Relaxed point defects in Cu2ZnGeTe3S (Cm)

Each is one defect in a periodic cell, named by the atoms that it adds and removes. Nearby atoms may have rearranged, and its site needn't be the most stable one. Unless it was free, the lattice is the bulk crystal's, which may come from another functional.

Cu in place of one S atom (Cu13Ge6S5Te18Zn6, charge -3), relaxed in r2SCAN+rVV10:
48
Lattice="4.0355 -8.263 -5.7818 4.1492 -8.263 5.7747 -8.1847 -8.263 0.0071" pbc="T T T"
Cu 3.471 -8.514 -5.072
S -0.105 -12.361 -4.399
Zn -2.766 -16.137 -3.8
Ge 2.105 -8.297 -3.22
Zn 1.858 -12.356 -3.067
Ge -1.95 -12.331 -2.971
Te -2.066 -18.362 -1.684
Te -5.845 -10.457 -1.658
Te -2.129 -14.553 -1.624
Te 2.113 -18.633 -1.502
Te 2.079 -14.476 -1.5
Te 2.021 -10.306 -1.471
Te 1.987 -6.234 -1.523
Te -2.016 -10.248 -1.387
Te -2.002 -6.092 -1.416
Te 6.361 -14.473 -1.271
Cu 0.407 -2.292 -0.203
Cu -0.059 -18.379 -0.104
Cu -0.067 -14.767 -0.134
Cu 4.181 -10.535 -0.095
Cu -4.13 -14.259 -0.04
Cu 4.138 -14.325 0
Cu 0.447 -22.972 0.079
Cu 0.042 -10.146 0.092
Cu 0.032 -6.508 0.084
Cu -3.997 -5.966 0.137
Cu 4.052 -18.706 0.182
Cu -3.988 -10.566 0.179
Te 0.128 -20.686 1.136
Te -0.011 -12.518 1.086
S 4.144 -12.396 1.186
Te 4.085 -8.29 1.182
S -0.083 -16.555 1.282
Te -4.002 -8.269 1.284
Te 0.113 -4.241 1.321
Te 3.831 -16.464 1.373
S -4.135 -12.464 1.364
S 0.132 -8.326 1.419
Zn 6.006 -12.542 2.52
Zn -2.135 -12.382 2.569
Ge -1.915 -16.557 2.674
Ge 2.232 -12.143 2.732
Ge -1.808 -8.288 2.705
Zn 1.699 -16.406 2.815
Ge -5.928 -12.379 2.891
Zn 2.026 -8.247 2.855
Te -1.772 -14.448 4.184
Te 2.257 -9.981 4.792

Cu in place of one S atom (Cu13Ge6S5Te18Zn6, charge -2, atomic moments summing to 0.7 μB), relaxed in r2SCAN+rVV10:
48
Lattice="4.0355 -8.263 -5.7818 4.1492 -8.263 5.7747 -8.1847 -8.263 0.0071" pbc="T T T"
Cu 3.497 -8.514 -5.09
S -0.098 -12.374 -4.401
Zn -2.769 -16.084 -3.769
Ge 2.131 -8.323 -3.206
Zn 1.853 -12.394 -3.062
Ge -1.951 -12.319 -2.984
Te -2.076 -18.369 -1.676
Te -2.126 -14.516 -1.607
Te -5.853 -10.424 -1.613
Te 2.111 -18.63 -1.496
Te 2.09 -14.494 -1.487
Te 2.036 -10.332 -1.473
Te 1.997 -6.262 -1.532
Te -2.011 -10.244 -1.409
Te -1.997 -6.063 -1.431
Te 6.347 -14.444 -1.313
Cu 0.347 -2.354 -0.241
Cu -0.064 -18.37 -0.108
Cu -0.057 -14.782 -0.132
Cu 4.174 -10.562 -0.085
Cu -4.139 -14.265 -0.033
Cu 4.152 -14.323 0.005
Cu 0.394 -22.933 0.092
Cu 0.038 -10.174 0.081
Cu 0.02 -6.516 0.069
Cu -3.989 -5.974 0.123
Cu 4.05 -18.721 0.182
Cu -3.965 -10.557 0.173
Te -0.002 -12.536 1.084
Te 0.103 -20.66 1.157
S 4.139 -12.411 1.218
Te 4.103 -8.302 1.179
S -0.069 -16.557 1.294
Te -4.019 -8.267 1.275
Te 0.123 -4.264 1.318
Te 3.884 -16.47 1.377
S -4.114 -12.46 1.353
S 0.119 -8.341 1.397
Zn 5.995 -12.513 2.569
Zn -2.129 -12.381 2.586
Ge -1.909 -16.55 2.677
Ge 2.218 -12.119 2.725
Ge -1.824 -8.293 2.704
Zn 1.727 -16.392 2.808
Zn 2.015 -8.236 2.824
Ge -5.907 -12.354 2.86
Te -1.79 -14.448 4.222
Te 2.231 -9.962 4.78

Cu in place of one Te atom (Cu13Ge6S6Te17Zn6, charge -1), relaxed in r2SCAN+rVV10:
48
Lattice="4.0355 -8.263 -5.7818 4.1492 -8.263 5.7747 -8.1847 -8.263 0.0071" pbc="T T T"
S 4.012 -8.27 -4.475
S -0.149 -12.375 -4.375
Zn -1.89 -16.545 -3.654
Zn 1.869 -12.446 -3.075
Ge 2.172 -8.269 -3.085
Ge -2.015 -12.367 -2.964
Te -2.034 -18.467 -1.599
Te 2.062 -18.487 -1.589
Te -2.011 -14.564 -1.612
Te 2.053 -14.561 -1.592
Te 2.072 -10.353 -1.518
Te -6.17 -10.326 -1.517
Te 2.105 -6.166 -1.536
Te 6.122 -14.433 -1.434
Te -2.087 -10.25 -1.305
Te -2.06 -6.253 -1.32
Cu -0.007 -18.341 -0.075
Cu -0.014 -22.933 0.047
Cu 4.031 -18.823 0.026
Cu 0.007 -14.688 -0.047
Cu 4.013 -14.256 0.018
Cu -4.006 -14.231 -0.018
Cu 4.14 -10.537 -0.014
Cu 0.073 -10.136 0.031
Cu 0.112 -6.421 0.007
Cu -0.012 -1.866 0.04
Cu -4.218 -10.589 0.052
Cu -4.173 -5.894 0.066
Cu -3.853 -8.262 0.963
Te 0.056 -20.612 1.147
Te -4.017 -16.524 1.2
Te 4.102 -16.534 1.226
Te 0.064 -12.446 1.184
Te 0.096 -4.154 1.198
S 0.023 -16.526 1.3
S 4.02 -12.396 1.314
S 0.215 -8.27 1.302
S -4.084 -12.395 1.359
Ge -1.924 -8.261 2.331
Zn 6.007 -12.392 2.602
Ge -1.837 -16.522 2.684
Zn 1.9 -16.522 2.736
Zn -2.129 -12.368 2.742
Zn 2.006 -8.263 2.74
Ge -5.953 -12.377 2.763
Ge 2.18 -12.425 2.771
Te -1.993 -14.484 4.315
Te 2.085 -10.346 4.347

Cu in place of one Te atom (Cu13Ge6S6Te17Zn6, charge -3), loosely relaxed in r2SCAN+rVV10:
48
Lattice="4.0355 -8.263 -5.7818 4.1492 -8.263 5.7747 -8.1847 -8.263 0.0071" pbc="T T T"
S -4.096 -16.502 -4.461
S -0.183 -12.427 -4.348
Zn -1.531 -16.367 -3.922
Zn 1.861 -12.448 -3.114
Ge 2.207 -8.228 -3.129
Ge -2 -12.338 -2.823
Te -1.924 -18.346 -1.781
Te -2.037 -14.658 -1.637
Te 2.067 -14.543 -1.586
Te 2.063 -10.32 -1.556
Te 2.109 -18.53 -1.522
Te 6.182 -14.427 -1.481
Te -6.203 -10.314 -1.547
Te 2.012 -6.145 -1.542
Te -2.116 -10.078 -1.19
Te -2.299 -6.505 -0.985
Cu 4.244 -10.408 -0.226
Cu -0.015 -18.342 -0.086
Cu -0.019 -14.654 -0.074
Cu -4.064 -14.257 -0.062
Cu 4.085 -14.216 -0.052
Cu 0.021 -22.903 0.045
Cu -4.28 -10.635 0.025
Cu 0.026 -6.474 0.04
Cu -0.05 -1.824 0.022
Cu 4.061 -18.837 0.118
Cu 0.096 -10.108 0.069
Cu -4.494 -6.176 0.451
Cu -3.449 -8.354 0.621
S 4.23 -12.256 1.073
Te 0.099 -20.59 1.198
Te -4.007 -16.526 1.191
Te 4.097 -16.475 1.233
Te 0.102 -12.425 1.192
Te 0.092 -4.149 1.16
S 0.034 -16.508 1.283
S -4.071 -12.422 1.33
S 0.28 -8.28 1.395
Ge -1.881 -8.321 2.397
Zn 6.019 -12.376 2.515
Ge -1.826 -16.493 2.67
Ge 2.412 -12.663 2.74
Ge -5.948 -12.359 2.73
Zn -2.086 -12.322 2.662
Zn 1.887 -16.426 2.764
Zn 2.08 -8.34 2.817
Te -1.998 -14.431 4.255
Te 2.064 -10.446 4.33

Zn in place of one S atom (Cu12Ge6S5Te18Zn7, charge -2), relaxed in r2SCAN+rVV10:
48
Lattice="4.0355 -8.263 -5.7818 4.1492 -8.263 5.7747 -8.1847 -8.263 0.0071" pbc="T T T"
Zn 3.834 -8.435 -4.936
S -0.104 -12.381 -4.411
Zn -2.42 -16.52 -3.471
Ge 2.066 -8.231 -3.226
Zn 1.839 -12.375 -3.053
Ge -1.944 -12.384 -2.997
Te -2.135 -14.568 -1.604
Te -5.825 -10.452 -1.613
Te 2.138 -18.675 -1.459
Te -2.037 -18.468 -1.549
Te 2.016 -14.488 -1.484
Te 2.03 -10.281 -1.516
Te 1.962 -6.239 -1.48
Te 6.148 -14.448 -1.362
Te -1.995 -10.31 -1.411
Te -2.008 -6.12 -1.409
Cu 0.195 -22.729 -0.24
Cu 0.414 -2.333 -0.18
Cu -0.107 -14.791 -0.092
Cu 4.117 -10.552 -0.055
Cu 0.002 -18.415 -0.031
Cu -4.14 -14.266 -0.038
Cu 4.019 -14.276 0.066
Cu 0.061 -10.186 0.07
Cu 0.003 -6.573 0.108
Cu 4.113 -18.713 0.184
Cu -3.94 -10.62 0.18
Cu -3.989 -5.996 0.16
Te -0.012 -12.54 1.103
Te 0.069 -20.703 1.198
Te 4.082 -8.294 1.182
S -0.077 -16.576 1.307
S 4.067 -12.372 1.267
Te -3.936 -8.315 1.269
Te 0.082 -4.281 1.315
Te 3.837 -16.466 1.357
S -4.116 -12.495 1.385
S 0.112 -8.389 1.425
Zn 5.931 -12.523 2.605
Zn -2.119 -12.421 2.614
Ge -1.923 -16.589 2.678
Zn 1.716 -16.448 2.831
Ge -5.946 -12.381 2.834
Ge 2.154 -12.143 2.8
Ge -1.788 -8.323 2.76
Zn 2.013 -8.285 2.831
Te -1.773 -14.505 4.235
Te 2.321 -9.975 4.802

Zn in place of one S atom (Cu12Ge6S5Te18Zn7, charge -4), loosely relaxed in r2SCAN+rVV10:
48
Lattice="4.0355 -8.263 -5.7818 4.1492 -8.263 5.7747 -8.1847 -8.263 0.0071" pbc="T T T"
Zn 3.415 -8.417 -5.018
S -0.058 -12.363 -4.391
Zn -2.64 -16.378 -3.771
Ge 1.945 -8.302 -3.131
Zn 1.861 -12.368 -3.047
Ge -1.95 -12.339 -2.986
Te -2.098 -18.265 -1.722
Te -2.144 -14.62 -1.702
Te -5.912 -10.441 -1.592
Te 2.121 -18.683 -1.523
Te 2.079 -14.497 -1.453
Te 1.976 -6.223 -1.492
Te -1.962 -6.082 -1.485
Te 1.988 -10.308 -1.427
Te -2.035 -10.248 -1.396
Te 6.422 -14.746 -0.937
Cu -0.066 -18.372 -0.163
Cu -0.125 -14.878 -0.192
Cu -4.087 -14.318 -0.054
Cu 4.182 -10.503 -0.101
Cu 4.098 -18.741 0.128
Cu 4.11 -14.347 0.104
Cu 0 -10.152 0.127
Cu 0.026 -6.504 0.128
Cu -3.936 -5.925 0.102
Cu 0.459 -2.188 0.056
Cu 0.599 -22.969 0.217
Cu -3.996 -10.537 0.172
Te -0.051 -12.601 0.99
Te 0.089 -20.65 1.129
S 4.125 -12.369 1.202
Te 4.047 -8.285 1.244
Te -3.919 -8.24 1.24
S -0.119 -16.593 1.295
S -4.095 -12.465 1.257
Te 3.762 -16.542 1.371
Te 0.063 -4.255 1.394
S 0.16 -8.342 1.46
Zn -2.154 -12.413 2.491
Zn 5.991 -12.517 2.55
Ge -1.938 -16.564 2.701
Ge 2.15 -12.152 2.659
Ge -1.776 -8.296 2.739
Zn 1.653 -16.427 2.839
Ge -5.866 -12.478 2.993
Zn 2.028 -8.297 2.991
Te -1.752 -14.437 4.196
Te 2.34 -10.214 4.759

Zn in place of one Te atom (Cu12Ge6S6Te17Zn7, charge -2), loosely relaxed in r2SCAN+rVV10:
48
Lattice="4.0355 -8.263 -5.7818 4.1492 -8.263 5.7747 -8.1847 -8.263 0.0071" pbc="T T T"
S 4.027 -8.264 -4.476
S 0.002 -12.453 -4.443
Zn -1.904 -16.493 -3.588
Zn 1.935 -12.454 -3.109
Ge 2.185 -8.273 -3.073
Ge -1.849 -12.295 -2.886
Te -1.972 -18.439 -1.649
Te -2.009 -14.63 -1.622
Te 2.1 -18.513 -1.545
Te 2.106 -14.521 -1.541
Te 6.156 -14.444 -1.455
Te 2.048 -10.354 -1.507
Te -6.217 -10.325 -1.538
Te 2.064 -6.174 -1.526
Te -2.11 -6.304 -1.311
Te -2.183 -10.036 -1.136
Cu 0.013 -18.376 -0.062
Cu 0.013 -14.697 -0.078
Cu -4.026 -14.249 -0.054
Cu 4.186 -10.497 -0.104
Cu 4.087 -14.262 0.03
Cu -4.302 -10.672 0.02
Cu 0.051 -6.444 0.014
Cu -4.236 -5.93 -0.001
Cu -0.06 -1.844 0.017
Cu -0.016 -22.898 0.085
Cu 4.099 -18.86 0.051
Cu 0.046 -10.099 0.065
Zn -3.86 -8.31 0.825
Te 0.055 -12.446 1.149
Te 0.123 -20.603 1.228
Te 4.127 -16.554 1.232
Te -3.986 -16.534 1.181
S 4.186 -12.345 1.204
Te 0.121 -4.141 1.168
S 0.045 -16.532 1.273
S -4.064 -12.435 1.347
S 0.226 -8.253 1.362
Ge -1.874 -8.243 2.44
Zn 6.064 -12.399 2.566
Ge -1.807 -16.524 2.662
Zn 1.898 -16.516 2.731
Ge 2.286 -12.472 2.702
Ge -5.935 -12.388 2.748
Zn -2.091 -12.33 2.686
Zn 2.061 -8.259 2.749
Te -2.047 -14.469 4.271
Te 2.076 -10.357 4.29

Zn in place of one Te atom (Cu12Ge6S6Te17Zn7, charge -4), loosely relaxed in r2SCAN+rVV10:
48
Lattice="4.0355 -8.263 -5.7818 4.1492 -8.263 5.7747 -8.1847 -8.263 0.0071" pbc="T T T"
S 0.037 -12.362 -4.556
S 4.052 -8.276 -4.481
Zn -1.704 -16.437 -3.805
Zn 1.909 -12.439 -3.181
Ge 2.175 -8.246 -3.111
Ge -1.715 -12.297 -2.838
Te -1.918 -18.378 -1.759
Te -2.025 -14.727 -1.66
Te 2.079 -18.502 -1.569
Te 2.081 -14.492 -1.559
Te -6.228 -10.316 -1.556
Te 2.013 -6.133 -1.561
Te 6.161 -14.518 -1.453
Te 2.015 -10.333 -1.543
Te -2.314 -10.174 -0.986
Te -2.267 -6.449 -1.016
Cu 4.225 -10.367 -0.264
Cu -0.01 -18.368 -0.053
Cu -0.024 -14.71 -0.064
Cu -4.072 -14.237 -0.077
Cu 4.056 -18.703 0.019
Cu 4.081 -14.225 -0.006
Cu 0.043 -6.487 0.048
Cu -0.092 -1.849 -0.002
Cu -0.011 -22.892 0.101
Cu 0.014 -10.13 0.066
Cu -4.423 -6.004 0.195
Cu -4.485 -10.484 0.266
Zn -3.598 -8.255 0.718
S 4.307 -12.225 1.017
Te -4 -16.506 1.172
Te 0.093 -12.466 1.197
Te 0.133 -4.157 1.167
Te 0.205 -20.604 1.252
S 0.072 -16.544 1.321
Te 4.038 -16.47 1.299
S -4.14 -12.424 1.349
S 0.279 -8.297 1.39
Ge -1.827 -8.241 2.44
Zn 6.081 -12.353 2.468
Zn -2.109 -12.318 2.631
Ge -1.819 -16.506 2.663
Ge 2.471 -12.715 2.662
Ge -5.962 -12.415 2.8
Zn 2.111 -8.385 2.8
Zn 1.86 -16.567 2.938
Te -2.074 -14.431 4.244
Te 2.064 -10.496 4.269

Ge in place of one S atom (Cu12Ge7S5Te18Zn6, charge -2), relaxed in r2SCAN+rVV10:
48
Lattice="4.0355 -8.263 -5.7818 4.1492 -8.263 5.7747 -8.1847 -8.263 0.0071" pbc="T T T"
Ge -4.057 -16.538 -4.762
S -0.053 -12.38 -4.455
Ge 2.29 -8.265 -3.198
Zn -2.304 -16.568 -3.132
Ge -1.922 -12.41 -3.055
Zn 1.858 -12.349 -3.066
Te 2.089 -18.594 -1.521
Te -2.066 -14.481 -1.48
Te 2.047 -14.464 -1.49
Te 6.163 -14.447 -1.47
Te -6.068 -10.386 -1.535
Te -2.055 -10.329 -1.464
Te 2.029 -10.277 -1.493
Te -2.035 -6.188 -1.462
Te 2.01 -6.218 -1.52
Te -2.013 -18.603 -1.432
Cu 0.034 -22.761 -0.081
Cu 0.079 -2.053 -0.073
Cu 4.114 -18.778 0.026
Cu 0.062 -18.295 0.004
Cu -0.02 -14.731 -0.032
Cu 4.084 -14.268 0.021
Cu -4.136 -14.235 -0.014
Cu 4.08 -10.558 -0.016
Cu -0.004 -10.118 0.005
Cu 0.021 -6.49 0.028
Cu -4.078 -5.98 0.047
Cu -4.08 -10.527 0.067
Te 0.047 -12.444 1.115
Te 0.088 -20.585 1.162
Te -4.022 -16.53 1.177
Te -4.02 -8.262 1.247
Te -0.015 -4.213 1.193
S -0.026 -16.501 1.349
Te 4.087 -16.525 1.261
S -4.132 -12.408 1.317
S 4.064 -12.397 1.302
S 0.073 -8.314 1.338
Zn 6.021 -12.452 2.62
Zn -2.151 -12.373 2.601
Ge -1.884 -16.52 2.735
Zn 1.9 -16.515 2.713
Ge -6.013 -12.386 2.723
Ge 2.179 -12.374 2.7
Ge -1.814 -8.257 2.683
Zn 1.991 -8.276 2.719
Te -1.934 -14.405 4.255
Te 2.16 -10.329 4.339

Ge in place of one S atom (Cu12Ge7S5Te18Zn6, charge -1, atomic moments summing to 0.7 μB), relaxed in r2SCAN+rVV10:
48
Lattice="4.0355 -8.263 -5.7818 4.1492 -8.263 5.7747 -8.1847 -8.263 0.0071" pbc="T T T"
Ge -4.037 -16.584 -4.704
S -0.069 -12.385 -4.449
Ge 2.253 -8.244 -3.175
Zn -2.258 -16.492 -3.106
Zn 1.867 -12.353 -3.083
Ge -1.911 -12.393 -3.034
Te -6.045 -10.384 -1.555
Te -2.024 -18.575 -1.451
Te 2.072 -18.604 -1.495
Te 2.048 -14.454 -1.497
Te -2.042 -14.444 -1.45
Te 6.121 -14.448 -1.489
Te -2.043 -10.316 -1.456
Te 2.031 -10.282 -1.503
Te -2.034 -6.183 -1.461
Te 2.005 -6.211 -1.506
Cu 0.05 -22.808 -0.161
Cu 0.069 -2.026 -0.163
Cu 4.102 -18.784 0.037
Cu 0.027 -18.371 0.024
Cu 0.007 -14.712 0.002
Cu 4.068 -14.266 0.031
Cu -4.133 -14.23 -0.02
Cu 4.078 -10.553 -0.024
Cu 0.015 -10.112 0.013
Cu 0.014 -6.461 0.039
Cu -4.069 -10.535 0.07
Cu -4.066 -5.986 0.063
Te 0.043 -12.428 1.143
Te 0.092 -20.679 1.187
Te -4.026 -16.526 1.163
Te -4 -8.269 1.247
Te 0.028 -4.161 1.192
S -0.017 -16.534 1.324
Te 4.086 -16.524 1.252
S -4.141 -12.411 1.323
S 4.059 -12.387 1.293
S 0.045 -8.295 1.337
Zn 5.999 -12.46 2.623
Zn -2.178 -12.37 2.629
Ge -1.879 -16.539 2.699
Zn 1.897 -16.512 2.708
Ge -5.998 -12.363 2.734
Ge 2.184 -12.387 2.698
Ge -1.822 -8.265 2.71
Zn 1.98 -8.274 2.69
Te -1.898 -14.444 4.245
Te 2.115 -10.337 4.304

Ge in place of one Te atom (Cu12Ge7S6Te17Zn6, charge -2), relaxed in r2SCAN+rVV10:
48
Lattice="4.0355 -8.263 -5.7818 4.1492 -8.263 5.7747 -8.1847 -8.263 0.0071" pbc="T T T"
S 0.001 -12.368 -4.528
S 4.036 -8.257 -4.471
Zn -1.99 -16.49 -3.369
Zn 1.894 -12.43 -3.13
Ge 2.174 -8.259 -3.088
Ge -1.831 -12.347 -3.025
Te -2.002 -18.514 -1.582
Te -2.032 -14.522 -1.558
Te 2.058 -18.533 -1.54
Te 2.066 -14.5 -1.544
Te 6.164 -14.463 -1.511
Te -6.126 -10.325 -1.476
Te 2.043 -10.334 -1.513
Te 2.029 -6.183 -1.507
Te -2.169 -6.249 -1.354
Te -2.145 -10.313 -1.349
Cu 4.144 -10.495 -0.069
Cu 0.003 -22.916 0.031
Cu 4.082 -18.758 -0.01
Cu 0.002 -18.364 -0.018
Cu 0.004 -14.687 -0.024
Cu -4.084 -14.255 -0.029
Cu 4.096 -14.251 -0.031
Cu -0.008 -10.126 -0.001
Cu -0.028 -6.457 -0.017
Cu -0.022 -1.832 -0.007
Cu -4.157 -10.464 0.207
Cu -4.166 -6.08 0.208
Ge -3.968 -8.274 0.966
Te 0.113 -20.633 1.215
Te -4.013 -16.53 1.185
Te 4.109 -16.508 1.22
Te 0.079 -12.424 1.195
S 4.194 -12.363 1.196
Te 0.088 -4.147 1.157
S 0.007 -16.528 1.315
S -4.085 -12.424 1.312
S 0.026 -8.282 1.326
Ge -2.027 -8.262 2.501
Zn 6.052 -12.372 2.618
Ge -1.848 -16.519 2.721
Ge 2.325 -12.49 2.687
Ge -5.943 -12.387 2.71
Zn -2.134 -12.37 2.684
Zn 1.932 -8.288 2.672
Zn 1.903 -16.541 2.764
Te -1.983 -14.449 4.306
Te 2.102 -10.359 4.263

Zn in place of one Cu atom (Cu23Ge12S12Te36Zn13, charge +1), relaxed in r2SCAN+rVV10:
96
Lattice="-0.0569 12.3944 -5.7782 -8.071 0 11.5635 8.2984 0 11.5494" pbc="T T T"
S -0.046 12.367 -4.457
Te -2.049 10.322 -1.489
Te 2.035 10.328 -1.488
Zn 0.016 1.865 -0.057
Cu -0.006 6.429 -0.021
Cu -0.006 10.107 0.009
Te 0.09 4.177 1.232
Te 0.093 12.387 1.184
S 0.001 8.256 1.296
S -4.097 12.391 1.299
S 4.093 12.388 1.286
Ge -1.89 0.009 2.731
Zn -2.196 4.134 2.686
Ge 2.293 4.12 2.727
Ge -1.846 8.257 2.706
Zn 1.944 8.26 2.65
Zn -2.155 12.393 2.664
Ge 2.25 12.386 2.704
Te -1.995 2.076 4.309
Te 2.093 2.054 4.3
Te -1.993 6.194 4.297
Te 2.087 6.195 4.287
Te -6.08 10.302 4.298
Te -1.991 10.329 4.286
Te 2.093 10.318 4.283
Te 6.185 10.316 4.283
Cu -4.045 1.846 5.789
Cu 4.152 1.841 5.775
Cu 0.054 2.279 5.798
Cu 0.054 5.979 5.795
Cu -4.042 6.415 5.782
Cu 4.139 6.411 5.772
Cu -4.027 10.1 5.782
Cu 4.137 10.102 5.774
Cu 0.053 10.542 5.779
Te 4.25 4.125 6.944
Te -3.93 4.131 6.952
Te 0.151 8.262 6.957
Te -3.927 12.38 6.96
Te 4.23 12.382 6.951
S 0.063 4.13 7.082
S -4.038 8.257 7.077
S 4.145 8.256 7.067
S 0.057 12.389 7.07
Zn 2.013 4.129 8.43
Zn -6.172 4.188 8.403
Zn -2.095 8.258 8.429
Zn 6.084 8.265 8.418
Zn 1.983 12.391 8.441
Ge -1.783 4.136 8.491
Ge 6.408 4.174 8.455
Ge -5.88 8.266 8.486
Ge 2.303 8.253 8.481
Zn -6.131 12.387 8.454
Ge -1.777 12.388 8.488
Te -5.939 2.076 10.008
Te 6.18 2.057 10.006
Te -1.926 2.06 10.065
Te 2.159 2.065 10.06
Te -6.022 6.2 10.072
Te -1.939 6.204 10.069
Te 2.154 6.187 10.062
Te 6.236 6.212 10.068
Te -1.941 10.318 10.061
Te 2.154 10.325 10.058
Cu 0.107 10.102 11.547
Cu 4.201 10.545 11.549
Cu 0.119 1.843 11.559
Cu -3.946 2.275 11.591
Cu 4.186 2.273 11.583
Cu -3.976 5.985 11.571
Cu 4.194 5.982 11.565
Cu 0.11 6.414 11.555
Cu -3.982 10.542 11.556
Te 0.209 4.129 12.723
Te -3.885 8.265 12.741
Te 4.301 8.265 12.728
Te 0.204 12.392 12.712
S 0.111 8.261 12.846
S -3.962 4.134 12.854
S 4.195 4.132 12.854
Zn -2.012 4.129 14.21
Zn 2.049 8.249 14.196
Zn -2.03 12.331 14.179
Ge 2.351 12.338 14.234
Ge 2.345 4.13 14.263
Ge -1.729 8.248 14.259
Te -1.881 2.065 15.842
Te 2.211 2.059 15.841
Te -1.884 6.187 15.845
Te 2.211 6.202 15.84
Cu 0.166 2.289 17.332
Cu 0.168 5.991 17.337
Cu 0.171 10.541 17.32
Te 0.261 8.268 18.515
S 0.181 4.137 18.618

Ge in place of one Zn atom (Cu24Ge13S12Te36Zn11, charge +2), relaxed in r2SCAN+rVV10:
96
Lattice="-0.0569 12.3944 -5.7782 -8.071 0 11.5635 8.2984 0 11.5494" pbc="T T T"
S -0.059 12.392 -4.517
Ge -1.958 12.39 -3.033
Te -2.053 10.305 -1.492
Te 2.052 10.29 -1.461
Cu 0.022 1.836 -0.017
Cu -0.019 6.42 -0.013
Cu -0.018 10.12 0.015
Te 0.096 4.129 1.151
Te 0.103 12.392 1.189
S -0.005 8.261 1.294
S -4.09 12.393 1.286
S 4.109 12.39 1.299
Zn -2.152 4.14 2.638
Ge 2.269 4.174 2.634
Ge -1.867 8.263 2.697
Zn 1.937 8.259 2.65
Ge -5.938 12.393 2.682
Ge 2.259 12.388 2.71
Te -1.992 2.084 4.286
Te 2.12 2.104 4.32
Te -1.982 6.193 4.274
Te 2.097 6.183 4.293
Te -6.081 10.319 4.255
Te -1.972 10.343 4.283
Te 2.108 10.315 4.283
Te 6.19 10.342 4.285
Cu -4.038 1.849 5.777
Cu 4.183 1.848 5.795
Cu 0.05 2.269 5.786
Cu 0.049 5.969 5.787
Cu -4.032 6.413 5.753
Cu 4.152 6.419 5.764
Cu -4.036 10.113 5.751
Cu 4.149 10.107 5.776
Cu 0.068 10.537 5.775
Te -3.947 4.135 6.94
Te 4.243 4.141 6.948
Te 0.166 8.254 6.938
Te -3.972 12.389 6.94
Te 4.249 12.391 6.932
S -4.013 8.262 7.041
S 0.055 4.12 7.08
S 4.152 8.259 7.063
S 0.048 12.389 7.051
Zn -2.103 0.001 8.428
Zn -6.179 4.14 8.413
Zn 2.005 4.13 8.43
Ge -5.869 8.222 8.412
Zn -2.073 8.246 8.404
Zn 6.087 8.247 8.416
Zn 1.987 12.393 8.43
Ge -1.809 4.125 8.477
Ge 6.42 4.115 8.467
Ge 2.308 8.255 8.475
Ge -6.191 12.393 8.475
Ge -1.739 12.39 8.523
Te -6.023 2.076 10.036
Te -1.927 6.201 10.049
Te 6.234 6.185 10.042
Te 2.161 10.331 10.047
Te -1.915 2.048 10.065
Te 2.167 2.067 10.061
Te 6.249 2.054 10.064
Te -6.032 6.21 10.062
Te 2.161 6.191 10.057
Te -1.93 10.303 10.055
Cu -3.978 2.275 11.538
Cu -3.972 5.974 11.531
Cu 0.115 6.412 11.543
Cu 0.124 10.109 11.547
Cu 4.2 10.543 11.548
Cu 0.129 1.849 11.557
Cu 4.207 2.283 11.558
Cu 4.203 5.979 11.555
Cu -3.953 10.543 11.571
Te 0.215 4.132 12.72
Te -3.894 8.245 12.735
Te 4.295 8.261 12.712
S -3.95 4.127 12.821
S 4.207 4.133 12.843
S 0.115 8.26 12.83
Zn -2.012 4.145 14.192
Ge 2.361 4.131 14.249
Zn 2.052 8.249 14.185
Ge -1.712 8.278 14.25
Te -1.87 2.085 15.835
Te 2.22 2.059 15.824
Te -1.887 6.206 15.823
Te 2.212 6.203 15.824
Cu 0.183 2.286 17.327
Cu 0.167 5.979 17.31
Cu 0.188 10.551 17.316
Te 0.266 0 18.491
Te 0.256 8.264 18.488
S 0.179 4.137 18.608
Zn -1.946 0.001 19.983
